Relaxed surfaces of KRb2Au6Ag9 (P6/mmm)

Miller indices refer to the conventional cell with roughly a = 5.9 Å, c = 13.4 Å. A slab's termination, or an adsorbate's site, needn't be the most stable one. Unless it was free, the lattice is the bulk crystal's, which may come from another functional.

A (10-10) slab (27 Ag, 18 Au, 3 K and 6 Rb atoms), relaxed in r2SCAN with the first 18 atoms held:
54
Lattice="5.8531 0 0 0 13.4529 0 0 0 29.4172" pbc="T T F"
Au 0 0 13.019
Au 0 4.479 13.019
Au 0 8.974 13.019
Ag 1.463 2.232 13.864
Ag 4.39 2.232 13.864
Ag 1.463 6.726 13.864
Ag 4.39 6.726 13.864
Ag 1.463 11.221 13.864
Ag 4.39 11.221 13.864
Au 2.927 0 14.709
Au 2.927 4.479 14.709
Au 2.927 8.974 14.709
K 0 0 16.398
Ag 2.927 2.232 16.398
Rb 0 4.471 16.398
Ag 2.927 6.726 16.398
Rb 0 8.982 16.398
Ag 2.927 11.221 16.398
Au 2.927 4.478 8.179
Au 2.927 8.975 8.179
Au 2.927 0 8.313
Ag 1.467 6.726 8.736
Ag 4.386 6.726 8.736
Ag 1.463 2.244 8.791
Ag 4.391 2.244 8.791
Ag 1.463 11.209 8.791
Ag 4.391 11.209 8.791
Au 0 4.493 9.466
Au 0 8.96 9.466
Au 0 0 9.553
Ag 0 2.245 11.302
Rb 2.927 4.484 11.348
Ag 0 6.726 11.282
Rb 2.927 8.969 11.348
Ag 0 11.208 11.302
K 2.927 0 11.397
Au 2.927 0 18.112
Au 2.927 4.49 18.178
Au 2.927 8.963 18.178
Ag 1.481 2.242 18.93
Ag 4.373 2.242 18.93
Ag 1.481 11.211 18.93
Ag 4.373 11.211 18.93
Ag 1.475 6.726 18.96
Ag 4.378 6.726 18.96
Au 0 0 19.703
Au 0 4.475 19.799
Au 0 8.978 19.799
Ag 0 2.191 21.362
Ag 0 6.726 21.393
Ag 0 11.262 21.362
K 2.927 0 21.506
Rb 2.927 4.459 21.775
Rb 2.927 8.994 21.775

A (10-10) slab (54 Ag, 36 Au, 6 K and 12 Rb atoms), relaxed in r2SCAN with the first 54 atoms held:
108
Lattice="11.7063 0 0 5.8531 13.4529 0 0 0 31.1069" pbc="T T F"
Au 0 0 13.019
Au 5.853 0 13.019
Au 5.853 4.479 13.019
Au 11.706 4.479 13.019
Au 5.853 8.974 13.019
Au 11.706 8.974 13.019
Ag 1.463 2.232 13.864
Ag 4.39 2.232 13.864
Ag 7.316 2.232 13.864
Ag 10.243 2.232 13.864
Ag 4.39 6.726 13.864
Ag 7.316 6.726 13.864
Ag 10.243 6.726 13.864
Ag 13.17 6.726 13.864
Ag 7.316 11.221 13.864
Ag 10.243 11.221 13.864
Ag 13.17 11.221 13.864
Ag 16.096 11.221 13.864
Au 2.927 0 14.709
Au 8.78 0 14.709
Au 2.927 4.479 14.709
Au 8.78 4.479 14.709
Au 8.78 8.974 14.709
Au 14.633 8.974 14.709
K 0 0 16.398
K 5.853 0 16.398
Ag 2.927 2.232 16.398
Ag 8.78 2.232 16.398
Rb 5.853 4.471 16.398
Rb 11.706 4.471 16.398
Ag 2.927 6.726 16.398
Ag 8.78 6.726 16.398
Rb 5.853 8.982 16.398
Rb 11.706 8.982 16.398
Ag 8.78 11.221 16.398
Ag 14.633 11.221 16.398
Au 2.927 0 18.088
Au 8.78 0 18.088
Au 2.927 4.479 18.088
Au 8.78 4.479 18.088
Au 8.78 8.974 18.088
Au 14.633 8.974 18.088
Ag 1.463 2.232 18.933
Ag 4.39 2.232 18.933
Ag 7.316 2.232 18.933
Ag 10.243 2.232 18.933
Ag 4.39 6.726 18.933
Ag 7.316 6.726 18.933
Ag 10.243 6.726 18.933
Ag 13.17 6.726 18.933
Ag 7.316 11.221 18.933
Ag 10.243 11.221 18.933
Ag 13.17 11.221 18.933
Ag 16.096 11.221 18.933
Au 2.926 4.473 8.306
Au 8.779 8.98 8.306
Au 8.782 0 8.431
Ag 7.358 6.672 8.807
Ag 10.204 6.674 8.807
Ag 4.351 6.779 8.807
Ag 13.211 6.781 8.807
Ag 1.513 2.166 8.856
Ag 4.34 2.167 8.859
Ag 7.354 2.291 8.861
Ag 10.208 2.293 8.857
Ag 13.207 11.162 8.861
Ag 16.061 11.16 8.857
Ag 7.367 11.287 8.856
Ag 10.193 11.286 8.859
Au 5.782 4.483 9.501
Au 11.781 4.484 9.501
Au 5.928 8.969 9.501
Au 11.635 8.97 9.501
Au 5.916 0 9.614
Au 11.643 0 9.608
Rb 8.782 4.485 11.216
Rb 14.635 8.968 11.216
K 2.926 0 11.254
Ag 5.847 2.249 11.318
Ag 11.715 2.249 11.316
Ag 5.855 6.727 11.293
Ag 11.708 6.726 11.293
Ag 5.862 11.204 11.316
Ag 11.7 11.204 11.318
Rb 2.926 4.484 11.41
Rb 8.779 8.969 11.41
K 8.78 0 11.461
Au 5.852 0 19.688
Au 0.001 0 19.779
Au 5.855 4.482 19.794
Au 11.704 4.472 19.753
Au 5.851 8.981 19.753
Au 11.708 8.971 19.794
Ag 5.854 2.239 21.359
Ag 11.709 2.205 21.386
Ag 5.855 6.723 21.368
Ag 11.708 6.73 21.368
Ag 5.856 11.248 21.386
Ag 11.707 11.214 21.359
K 2.845 0 21.58
K 8.862 0 21.578
Rb 3.094 4.459 21.825
Rb 8.612 4.459 21.829
Rb 8.948 8.993 21.825
Rb 14.465 8.994 21.829
Au 5.854 0 22.816
Au 11.706 4.481 22.832
Au 5.853 8.972 22.832

A (10-11) slab (54 Ag, 36 Au, 6 K and 12 Rb atoms), relaxed in r2SCAN:
108
Lattice="11.7063 0 0 2.9266 14.3762 0 0 0 30.1302" pbc="T T F"
Ag 2.932 6.068 8.063
Rb 11.642 8.367 8.341
Rb 5.912 8.369 8.352
Ag 4.374 1.097 8.848
Ag 7.35 1.073 8.834
Ag 10.208 1.076 8.827
Au 2.956 3.432 8.841
Ag 1.491 1.124 8.854
Au 8.781 3.409 9.004
Au 2.942 13.116 8.979
Au 8.779 13.088 8.976
Ag 2.937 10.508 9.597
Ag 8.781 10.485 9.633
Au 5.895 3.055 10.157
Au 11.643 3.058 10.164
Ag 7.349 5.428 10.231
Ag 10.204 5.43 10.233
Au 2.911 7.836 10.174
Ag 1.425 5.391 10.264
Ag 4.432 5.408 10.271
Au 8.779 7.8 10.314
K 5.858 12.578 10.266
K 11.712 12.563 10.252
Ag 5.86 0.381 11.198
Ag 11.701 0.388 11.202
Au 11.695 7.244 11.744
Au 5.875 7.242 11.761
Rb 2.923 2.422 11.929
Ag 4.391 9.6 11.868
Ag 7.296 9.636 11.892
Ag 10.265 9.631 11.891
Ag 13.17 9.604 11.871
Rb 8.775 2.395 11.995
Au 2.924 12.014 11.975
Au 8.79 12.018 11.991
Ag 5.843 4.49 12.619
Ag 11.716 4.499 12.626
Rb 2.922 6.639 13.394
Rb 8.785 6.611 13.416
Au 5.832 11.413 13.473
Au 11.724 11.416 13.467
Ag 4.398 13.799 13.526
Ag 7.3 13.797 13.525
Ag 10.259 13.806 13.535
Ag 13.163 13.802 13.533
Au 5.834 1.808 13.559
Au 11.716 1.808 13.57
Ag 5.851 8.718 14.231
Ag 11.706 8.712 14.23
Au 5.842 6.013 14.976
Au 11.711 6.004 15.013
Au 2.922 1.223 15.118
Ag 1.463 3.614 15.065
Ag 4.386 3.615 15.067
Ag 7.316 3.614 15.065
Ag 10.247 3.612 15.064
K 2.927 10.802 15.065
K 8.78 10.802 15.065
Au 8.791 1.214 15.154
Ag 5.854 12.891 15.9
Ag 11.708 12.886 15.9
Au 2.917 5.419 16.56
Au 8.799 5.419 16.571
Ag 4.397 7.802 16.597
Ag 7.301 7.798 16.595
Ag 10.259 7.807 16.605
Ag 13.161 7.804 16.605
Rb 5.848 0.616 16.714
Rb 11.711 0.588 16.737
Au 5.836 10.187 16.664
Au 11.727 10.19 16.657
Ag 2.917 2.728 17.504
Ag 8.79 2.737 17.511
Rb 5.858 4.833 18.135
Au 8.77 9.585 18.139
Rb 11.71 4.805 18.201
Au 2.929 9.59 18.155
Ag 7.295 11.973 18.239
Ag 10.263 11.967 18.239
Ag 4.389 11.999 18.259
Ag 13.168 12.004 18.262
Au 5.864 14.359 18.387
Au 11.684 14.362 18.369
Ag 2.932 6.839 18.928
Ag 8.773 6.846 18.932
Au 8.78 13.803 19.816
Ag 1.502 1.836 19.866
Ag 4.429 1.797 19.897
Ag 7.283 1.799 19.899
Ag 10.201 1.819 19.859
K 5.848 9.04 19.878
K 11.701 9.026 19.864
Au 2.99 4.169 19.966
Au 8.738 4.172 19.973
Au 2.942 13.767 19.956
Ag 2.916 11.095 20.533
Ag 8.778 11.118 20.497
Au 5.852 3.818 21.127
Au 2.911 8.487 21.151
Au 8.78 8.515 21.155
Au 11.677 3.795 21.289
Ag 1.435 6.103 21.276
Ag 10.259 6.13 21.283
Ag 4.425 6.151 21.303
Ag 7.283 6.154 21.296
Rb 5.918 13.237 21.789
Rb 11.647 13.234 21.779
Ag 11.701 1.159 22.067

A (11-20) slab (36 Ag, 24 Au, 4 K and 8 Rb atoms), relaxed in r2SCAN:
72
Lattice="10.1379 0 0 0 13.4529 0 0 0 27.6063" pbc="T T F"
Ag 7.458 2.187 8.12
Ag 7.422 6.738 8.075
Ag 2.712 11.254 8.134
Rb 0.091 4.457 9.003
Rb 10.136 8.999 9.035
K 0.009 0.007 9.337
Au 6.629 4.475 9.404
Ag 4.995 6.726 9.443
Ag 5.153 11.216 9.445
Ag 5.012 2.236 9.49
Au 3.483 8.971 9.48
Au 6.683 8.981 9.503
Au 3.495 0.009 9.564
Au 6.685 13.442 9.587
Au 3.482 4.476 9.721
Ag 7.654 6.695 10.842
Ag 2.539 2.188 10.912
Ag 7.662 2.269 10.875
Ag 2.531 6.782 10.868
Ag 2.447 11.219 10.882
Ag 7.584 11.206 10.9
Au 1.691 4.488 12.208
Au 8.522 4.488 12.243
Au 8.48 8.955 12.244
Au 8.418 0.007 12.33
Ag 0.017 2.222 12.297
Ag 0.017 6.723 12.258
Au 1.631 8.977 12.279
Ag 10.112 11.234 12.295
K 5.055 0.001 12.423
Rb 5.057 8.964 12.407
Au 1.692 13.444 12.374
Rb 5.118 4.49 12.463
Ag 2.524 2.276 13.829
Ag 7.593 2.276 13.777
Ag 2.526 6.722 13.824
Ag 7.595 6.722 13.782
Ag 2.556 11.181 13.788
Ag 7.625 11.181 13.818
Rb 0.049 4.49 15.143
K 10.124 0.001 15.184
Rb 10.126 8.964 15.2
Au 6.761 13.444 15.232
Au 3.349 0.007 15.276
Ag 5.086 2.222 15.309
Ag 5.086 6.723 15.348
Au 6.7 8.977 15.327
Ag 5.043 11.234 15.312
Au 3.453 4.488 15.363
Au 6.76 4.488 15.398
Au 3.411 8.955 15.362
Ag 7.608 2.188 16.694
Ag 2.593 2.269 16.732
Ag 7.6 6.782 16.738
Ag 2.515 11.206 16.706
Ag 7.516 11.219 16.725
Ag 2.585 6.695 16.764
Au 8.551 4.476 17.886
Au 8.563 0.009 18.042
Au 1.616 13.442 18.02
Ag 10.081 2.236 18.117
Au 1.614 8.981 18.103
Au 8.552 8.971 18.126
Au 1.56 4.475 18.203
Ag 10.064 6.726 18.163
Ag 0.084 11.216 18.161
K 5.078 0.007 18.27
Rb 5.16 4.457 18.603
Rb 5.067 8.999 18.571
Ag 2.389 2.187 19.486
Ag 2.353 6.738 19.531
Ag 7.781 11.254 19.473

A (11-23) slab (45 Ag, 30 Au, 5 K and 10 Rb atoms), relaxed in r2SCAN with the first 21 atoms held:
90
Lattice="10.1379 0 0 5.069 16.0644 0 0 0 28.1484" pbc="T T F"
Ag 10.138 11.535 12.846
Ag 10.138 0.835 12.852
Ag 5.069 6.198 12.857
Ag 2.534 0.035 14.077
Ag 7.603 0.035 14.077
Au 1.69 2.716 14.08
Rb 5.069 2.723 14.084
Au 8.448 2.716 14.08
Ag 2.534 5.398 14.083
Ag 7.603 5.398 14.083
Au 3.379 8.067 14.077
Au 6.759 8.067 14.077
K 10.138 8.067 14.077
Ag 7.603 10.736 14.071
Ag 12.672 10.736 14.071
Rb 5.069 13.411 14.07
Au 8.448 13.418 14.074
Au 11.828 13.418 14.074
Ag 10.138 4.599 15.308
Ag 5.069 9.936 15.297
Ag 10.138 15.3 15.302
Ag 10.138 3.973 8.288
Ag 5.069 9.316 8.336
Rb 10.138 0.346 8.429
Rb 5.069 5.663 8.37
K 10.138 11.119 8.814
Ag 2.464 3.091 9.207
Ag 7.674 3.091 9.207
Ag 7.535 8.462 9.248
Ag 12.74 8.462 9.248
Au 3.342 0.391 9.271
Au 6.796 0.391 9.271
Au 8.353 5.794 9.278
Au 11.923 5.794 9.278
Au 6.849 11.141 9.316
Au 13.427 11.141 9.316
Ag 7.588 13.845 9.259
Ag 12.688 13.845 9.259
Ag 5.069 2.381 10.261
Ag 10.138 7.759 10.306
Ag 5.069 13.091 10.375
Au 3.497 4.35 11.517
Au 6.641 4.35 11.517
Au 8.529 9.663 11.6
Au 11.747 9.663 11.6
Rb 10.138 14.974 11.613
Au 6.675 15.073 11.568
Au 13.601 15.073 11.568
Ag 2.549 1.663 11.651
Ag 7.589 1.663 11.651
Rb 10.138 4.332 11.674
Ag 2.553 7 11.662
Ag 7.585 7 11.662
K 5.069 9.615 11.663
Ag 7.619 12.354 11.669
Ag 12.657 12.354 11.669
Ag 2.516 3.772 16.488
Ag 7.622 3.772 16.488
K 5.069 6.508 16.482
Ag 7.61 9.146 16.509
Ag 12.666 9.146 16.509
Rb 10.138 11.859 16.516
Ag 7.6 14.475 16.498
Ag 12.676 14.475 16.498
Au 3.472 1.063 16.591
Au 6.666 1.063 16.591
Rb 10.138 1.181 16.569
Au 8.521 6.466 16.566
Au 11.755 6.466 16.566
Au 6.657 11.788 16.572
Au 13.619 11.788 16.572
Ag 5.069 3.053 17.798
Ag 5.069 13.776 17.829
Ag 10.138 8.365 17.85
Au 3.268 4.999 18.835
Au 6.869 4.999 18.835
Ag 2.571 2.278 18.91
Ag 7.567 2.278 18.91
Ag 2.582 7.688 18.924
Ag 7.556 7.688 18.924
Au 8.492 10.382 18.906
Au 11.784 10.382 18.906
Ag 7.566 12.964 18.909
Ag 12.71 12.964 18.909
Au 6.832 15.722 18.884
Au 13.444 15.722 18.884
K 10.138 5.007 19.353
Rb 5.069 10.399 19.643
Rb 10.138 15.611 19.639
Ag 5.069 6.817 19.79

A (20-23) slab (45 Ag, 30 Au, 5 K and 10 Rb atoms), relaxed in r2SCAN with the first 33 atoms held:
90
Lattice="5.8531 0 0 2.9266 30.9059 0 0 0 26.2057" pbc="T T F"
Rb 2.927 5.325 11.636
Rb 5.853 15.604 11.623
K 2.927 25.918 11.63
Au 5.853 10.049 12.365
Au 2.927 20.355 12.368
Au 5.853 30.649 12.363
Ag 1.463 2.115 12.733
Ag 4.39 2.115 12.733
Ag 5.853 7.275 12.738
Ag 1.463 12.408 12.728
Ag 4.39 12.408 12.728
Ag 2.927 17.568 12.733
Ag 4.39 22.728 12.738
Ag 7.316 22.728 12.738
Ag 5.853 27.861 12.728
Au 5.853 4.487 13.103
Au 2.927 14.78 13.098
Au 5.853 25.086 13.101
K 2.927 9.218 13.836
Rb 5.853 19.531 13.843
Rb 2.927 29.81 13.83
Au 2.927 3.655 14.574
Au 5.853 13.949 14.569
Au 2.927 24.255 14.572
Ag 2.927 0.868 14.94
Ag 1.463 6.028 14.945
Ag 4.39 6.028 14.945
Ag 5.853 11.161 14.934
Ag 4.39 16.321 14.94
Ag 7.316 16.321 14.94
Ag 2.927 21.481 14.945
Ag 4.39 26.614 14.934
Ag 7.316 26.614 14.934
Au 5.852 2.128 8.134
Au 5.852 22.735 8.132
Au 2.925 12.4 8.19
Ag 1.494 4.55 8.387
Ag 4.361 4.552 8.387
Ag 2.924 9.663 8.406
Ag 1.429 14.828 8.396
Ag 4.426 14.826 8.396
Ag 5.852 19.967 8.397
Ag 4.358 25.147 8.421
Ag 7.349 25.145 8.421
Ag 2.925 30.26 8.406
Au 2.925 6.885 8.761
Au 5.852 17.178 8.754
Au 2.925 27.467 8.816
Rb 2.926 1.193 9.043
Rb 2.926 21.807 9.062
K 5.852 11.546 9.18
Au 5.855 6.209 10.085
Au 2.928 16.51 10.064
Au 5.855 26.783 10.132
Ag 1.454 8.532 10.529
Ag 4.399 8.531 10.528
Ag 4.382 18.826 10.525
Ag 7.324 18.825 10.524
Ag 4.397 29.122 10.536
Ag 7.309 29.123 10.537
Ag 5.855 3.412 10.566
Ag 2.929 13.713 10.578
Ag 5.855 24.001 10.577
Au 5.853 0.602 10.899
Au 2.927 10.89 10.915
Au 5.853 21.199 10.909
Au 5.852 8.391 15.288
Au 2.926 18.672 15.347
Au 5.852 28.968 15.332
K 5.853 23.464 16.148
Rb 5.853 2.886 16.248
Rb 2.927 13.176 16.231
Au 2.927 7.637 16.79
Au 5.853 17.939 16.82
Au 2.927 28.234 16.81
Ag 2.928 4.851 17.102
Ag 1.488 9.983 17.078
Ag 4.364 9.984 17.077
Ag 5.854 15.146 17.096
Ag 4.423 20.315 17.092
Ag 7.282 20.316 17.092
Ag 2.928 25.456 17.087
Ag 4.365 30.589 17.101
Ag 7.34 30.588 17.101
Au 2.927 2.105 17.433
Au 5.853 12.405 17.428
Au 2.927 22.743 17.384
K 5.853 6.907 18.312
Rb 2.927 17.172 18.538
Rb 5.853 27.424 18.514

A (11-22) slab (36 Ag, 24 Au, 4 K and 8 Rb atoms), relaxed in r2SCAN with the first 26 atoms held:
72
Lattice="10.1379 0 0 0 14.6711 0 0 0 26.6343" pbc="T T F"
Ag 2.534 3.249 11.524
Ag 7.603 3.249 11.524
Au 1.69 0.605 11.969
Rb 5.069 0.597 11.966
Au 8.448 0.605 11.969
Ag 5.069 7.954 11.975
Ag 2.534 12.631 12.414
Ag 7.603 12.631 12.414
Ag 0 2.665 12.866
K 0 10.001 12.866
Au 3.379 10.001 12.866
Au 6.759 10.001 12.866
Ag 2.534 7.371 13.317
Ag 7.603 7.371 13.317
Au 1.69 4.726 13.762
Rb 5.069 4.733 13.766
Au 8.448 4.726 13.762
Ag 5.069 12.047 13.756
Ag 2.534 2.081 14.208
Ag 7.603 2.081 14.208
Rb 0 14.101 14.649
Ag 0 6.787 14.659
Au 3.379 14.108 14.653
Au 6.759 14.108 14.653
Ag 2.534 11.463 15.098
Ag 7.603 11.463 15.098
Rb 5.088 6.897 7.959
Ag 2.322 9.5 8.096
Au 1.487 6.848 8.483
Au 8.627 6.802 8.589
Rb 10.136 1.572 8.679
Ag 5.072 14.365 8.674
Ag 7.56 4.338 8.913
Ag 2.544 4.382 8.92
Au 3.338 1.723 9.325
Au 6.798 1.701 9.333
Ag 10.05 9.056 9.333
Ag 7.538 13.727 9.792
Ag 2.602 13.753 9.773
K 5.085 11.127 10.016
Ag 5.065 3.805 10.13
Au 1.628 11.171 10.174
Au 8.53 11.121 10.272
Ag 7.63 8.507 10.632
Ag 2.535 8.507 10.65
Au 6.695 5.911 11.044
Ag 0.003 13.266 11.022
Au 3.459 5.903 11.064
Rb 0.019 5.797 11.153
K 5.085 8.959 15.426
Au 8.501 8.841 15.517
Ag 5.077 1.441 15.614
Au 1.654 8.824 15.554
Ag 2.565 6.207 15.98
Ag 7.601 6.224 15.972
Au 3.466 3.569 16.4
Au 6.691 3.528 16.518
Ag 10.133 10.91 16.463
Ag 2.476 0.967 16.839
Rb 0.047 3.653 16.819
Ag 7.671 0.947 16.851
Ag 4.97 5.662 17.29
Au 1.726 13.01 17.283
Au 8.406 12.988 17.293
Ag 7.605 10.349 17.682
Ag 2.479 10.393 17.706
Au 3.576 7.955 17.931
Rb 5.065 13.114 17.94
Ag 0.003 0.325 17.966
Au 6.508 7.91 18.05
K 10.114 7.921 18.427
Ag 7.378 5.292 18.542

A (10-12) slab (54 Ag, 36 Au, 6 K and 12 Rb atoms), relaxed in r2SCAN:
108
Lattice="5.8531 0 0 0 33.6903 0 0 0 28.0446" pbc="T T F"
Rb 2.927 0.399 8.114
Ag 1.515 3.86 8.104
Ag 4.338 3.86 8.104
Rb 2.927 17.364 8.31
Au 2.927 6.169 8.656
Ag 2.927 8.941 8.725
Au 2.927 23.023 8.714
Ag 2.927 25.754 8.709
Au 2.927 11.664 8.895
Au 2.927 28.451 8.856
Ag 1.427 30.796 9.34
Ag 4.426 30.796 9.34
Ag 1.424 14.006 9.418
Ag 4.429 14.006 9.418
K 0 10.659 9.759
K 0 27.467 9.752
Ag 0 2.288 9.865
Au 0 5.232 9.937
Au 0 21.917 9.878
Au 0 33.111 9.893
Au 0 16.329 9.95
Ag 0 19.169 10.028
Ag 1.455 7.485 10.662
Ag 4.398 7.485 10.662
Ag 1.424 24.254 10.654
Ag 4.429 24.254 10.654
Rb 2.927 20.945 11.232
Au 2.927 32.257 11.203
Rb 2.927 4.171 11.297
Au 2.927 15.404 11.329
Au 2.927 9.767 11.391
Au 2.927 26.557 11.361
Ag 2.927 29.427 11.413
Ag 2.927 12.605 11.472
Ag 1.472 0.839 11.851
Ag 4.382 0.839 11.851
Ag 1.47 17.667 11.972
Ag 4.383 17.667 11.972
Au 0 3.086 12.628
Rb 0 31.189 12.628
Ag 0 5.925 12.662
Au 0 8.752 12.669
Rb 0 14.369 12.738
Au 0 19.917 12.74
Ag 0 22.746 12.664
Au 0 25.568 12.65
Ag 1.461 27.835 13.342
Ag 4.392 27.835 13.342
Ag 1.452 11.028 13.385
Ag 4.401 11.028 13.385
Au 2.927 2.059 13.902
K 2.927 7.693 14.022
Au 2.927 18.953 13.96
K 2.927 24.538 14.022
Ag 2.927 32.941 13.96
Au 2.927 13.328 14.142
Ag 2.927 16.136 14.085
Au 2.927 30.124 14.084
Ag 1.452 4.358 14.66
Ag 4.401 4.358 14.66
Ag 1.461 21.241 14.702
Ag 4.392 21.241 14.702
Rb 0 1.018 15.307
Au 0 29.16 15.304
Au 0 6.634 15.376
Ag 0 9.461 15.383
Au 0 12.3 15.417
Rb 0 17.887 15.417
Au 0 23.508 15.394
Ag 0 26.33 15.38
Ag 1.47 31.409 16.073
Ag 4.383 31.409 16.073
Ag 1.472 14.547 16.193
Ag 4.382 14.547 16.193
Ag 2.927 2.782 16.573
Ag 2.927 19.65 16.632
Au 2.927 5.62 16.654
Rb 2.927 11.215 16.748
Au 2.927 22.52 16.684
Au 2.927 33.673 16.716
Au 2.927 16.82 16.842
Rb 2.927 28.132 16.812
Ag 1.455 7.902 17.383
Ag 4.398 7.902 17.383
Ag 1.424 24.822 17.39
Ag 4.429 24.822 17.39
Ag 0 29.908 18.017
Au 0 10.154 18.108
Au 0 32.748 18.094
Ag 0 13.098 18.18
Au 0 15.966 18.152
Au 0 27.16 18.167
K 0 4.728 18.285
K 0 21.61 18.293
Ag 1.424 1.381 18.627
Ag 4.429 1.381 18.627
Ag 1.427 18.281 18.705
Ag 4.426 18.281 18.705
Au 2.927 3.723 19.15
Au 2.927 20.626 19.189
Ag 2.927 6.445 19.319
Ag 2.927 23.322 19.336
Au 2.927 26.054 19.33
Au 2.927 9.217 19.389
Rb 2.927 31.713 19.735
Ag 1.515 11.526 19.941
Ag 4.338 11.526 19.941
Rb 2.927 14.987 19.931

A (20-21) slab (45 Ag, 30 Au, 5 K and 10 Rb atoms), relaxed in r2SCAN with the first 36 atoms held:
90
Lattice="5.8531 0 0 2.9266 27.3792 0 0 0 29.5997" pbc="T T F"
Ag 1.463 0.785 12.513
Ag 4.39 0.785 12.513
Ag 5.853 14.475 12.513
Au 5.853 7.567 12.931
Rb 2.927 16.676 12.928
Au 5.853 25.815 12.93
Ag 1.463 5.202 13.346
Ag 4.39 5.202 13.346
Ag 5.853 18.892 13.346
Au 2.927 2.838 13.76
Au 5.853 11.969 13.761
Rb 2.927 21.109 13.763
Ag 1.463 9.62 14.178
Ag 4.39 9.62 14.178
Ag 5.853 23.309 14.178
Au 2.927 7.254 14.592
Au 5.853 16.371 14.59
K 2.927 25.502 14.591
Ag 2.927 0.316 15.004
Ag 4.39 14.006 15.004
Ag 7.316 14.006 15.004
Rb 5.853 2.517 15.419
Au 2.927 11.656 15.421
Au 5.853 20.788 15.422
Ag 2.927 4.733 15.836
Ag 4.39 18.423 15.836
Ag 7.316 18.423 15.836
Rb 5.853 6.95 16.254
Au 2.927 16.058 16.25
Au 5.853 25.189 16.251
Ag 2.927 9.15 16.668
Ag 4.39 22.84 16.668
Ag 7.316 22.84 16.668
Au 2.927 2.212 17.081
K 5.853 11.343 17.082
Au 2.927 20.475 17.082
Au 2.912 8.375 8.229
Ag 1.475 6.054 8.436
Ag 4.378 6.068 8.439
Au 5.849 3.701 8.932
Ag 1.475 10.537 9.168
Ag 4.379 10.521 9.166
Au 2.935 12.84 9.151
Au 5.868 8.207 9.482
K 5.852 26.185 9.534
Au 2.92 17.284 9.832
Ag 4.392 14.967 10.037
Ag 7.316 14.957 10.034
Ag 5.852 1.232 10.104
Rb 2.924 3.325 10.265
Au 5.846 12.602 10.338
Au 2.93 21.702 10.651
Ag 4.394 19.383 10.811
Ag 7.311 19.389 10.812
Ag 5.853 5.713 10.877
Au 5.86 17.048 11.115
Rb 2.93 7.887 11.325
Au 2.924 26.096 11.314
Ag 5.854 10.085 11.655
Ag 4.379 23.791 11.698
Ag 7.326 23.788 11.698
Au 5.849 21.45 11.954
Au 5.85 3.164 12.135
K 2.924 12.259 12.169
Ag 2.927 13.522 17.463
Ag 4.406 27.243 17.496
Ag 7.298 27.243 17.497
Au 2.926 24.899 17.86
Au 2.925 6.607 18.009
Rb 5.853 15.805 18.051
Ag 1.477 4.26 18.345
Ag 4.377 4.262 18.345
Ag 2.927 17.964 18.275
Au 5.852 1.899 18.776
Au 2.927 11.041 18.771
Ag 1.485 8.7 19.129
Ag 4.371 8.697 19.127
Rb 5.853 20.058 19.063
Ag 2.926 22.421 19.056
Au 2.926 15.51 19.444
Au 5.859 6.345 19.599
K 5.852 24.557 19.626
Ag 1.457 13.146 19.896
Ag 4.397 13.147 19.896
Ag 2.926 26.75 19.884
Au 5.854 10.869 20.202
Rb 2.926 1.557 20.699
Ag 5.853 3.849 20.735
Ag 5.854 8.414 21.444
Rb 2.93 6.194 21.573

A (21-30) slab (54 Ag, 36 Au, 6 K and 12 Rb atoms), relaxed in r2SCAN with the first 39 atoms held:
108
Lattice="13.4529 0 0 0 15.4859 0 0 0 28.3533" pbc="T T F"
Au 0 13.274 12.42
Au 4.479 13.274 12.42
Au 8.974 13.274 12.42
Ag 2.232 3.871 12.74
Ag 6.726 3.871 12.74
Ag 11.221 3.871 12.74
Ag 2.232 11.614 12.74
Ag 6.726 11.614 12.74
Ag 11.221 11.614 12.74
Au 0 9.955 13.059
Au 4.479 9.955 13.059
Au 8.974 9.955 13.059
K 0 6.637 13.698
Rb 4.471 6.637 13.698
Rb 8.982 6.637 13.698
Ag 2.232 14.38 13.698
Ag 6.726 14.38 13.698
Ag 11.221 14.38 13.698
Au 0 3.318 14.336
Au 4.479 3.318 14.336
Au 8.974 3.318 14.336
Ag 2.232 1.659 14.656
Ag 6.726 1.659 14.656
Ag 11.221 1.659 14.656
Ag 2.232 9.402 14.656
Ag 6.726 9.402 14.656
Ag 11.221 9.402 14.656
Au 0 0 14.975
Au 4.479 0 14.975
Au 8.974 0 14.975
Ag 2.232 4.425 15.614
Ag 6.726 4.425 15.614
Ag 11.221 4.425 15.614
K 0 12.168 15.614
Rb 4.471 12.168 15.614
Rb 8.982 12.168 15.614
Au 0 8.849 16.252
Au 4.479 8.849 16.252
Au 8.974 8.849 16.252
Ag 6.726 13.508 8.038
Ag 2.187 13.511 8.077
Ag 11.266 13.511 8.077
Au 4.492 2.215 8.85
Au 8.96 2.215 8.85
Ag 2.265 0.669 8.998
Ag 6.726 0.664 8.954
Ag 11.188 0.669 8.998
Au 0 2.154 8.999
Au 4.479 14.484 9.212
Au 8.974 14.484 9.212
Au 0 14.551 9.325
Rb 4.46 10.939 9.574
Rb 8.993 10.939 9.574
K 0 11.042 9.795
Ag 2.252 3.401 9.874
Ag 6.726 3.409 9.852
Ag 11.201 3.401 9.874
Au 4.48 7.679 10.701
Au 8.973 7.679 10.701
Ag 2.228 6.116 10.817
Ag 6.726 6.122 10.785
Ag 11.224 6.116 10.817
Au 0 7.704 10.767
Ag 6.726 13.801 10.829
Ag 2.249 13.815 10.851
Ag 11.204 13.815 10.851
Au 4.487 4.506 11.038
Au 8.966 4.506 11.038
Au 0 4.469 11.084
Rb 4.482 1.132 11.843
Rb 8.971 1.132 11.843
Ag 2.25 8.871 11.788
Ag 6.726 8.867 11.776
Ag 11.203 8.871 11.788
K 0 1.127 11.915
Ag 2.251 14.962 16.549
Ag 11.202 14.962 16.549
Ag 2.243 7.229 16.571
Ag 6.726 7.225 16.585
Ag 11.21 7.229 16.571
Ag 6.726 14.959 16.557
Au 0 5.584 16.846
Au 4.475 5.557 16.913
Au 8.978 5.557 16.913
Ag 2.249 9.961 17.518
Ag 6.726 9.953 17.543
Ag 11.204 9.961 17.518
K 0 2.2 17.637
Rb 4.463 2.183 17.884
Rb 8.99 2.183 17.884
Au 0 14.25 17.921
Au 4.487 14.254 17.994
Au 8.966 14.254 17.994
Ag 2.198 5.059 18.385
Ag 6.726 5.061 18.396
Ag 11.255 5.059 18.385
Ag 2.239 12.777 18.43
Ag 11.214 12.777 18.43
Ag 6.726 12.773 18.459
Au 0 11.142 18.727
Au 4.474 11.15 18.834
Au 8.979 11.15 18.834
K 0 7.779 19.465
Rb 4.458 7.71 19.687
Rb 8.995 7.71 19.687
Ag 2.195 10.599 20.251
Ag 6.726 10.608 20.272
Ag 11.258 10.599 20.251
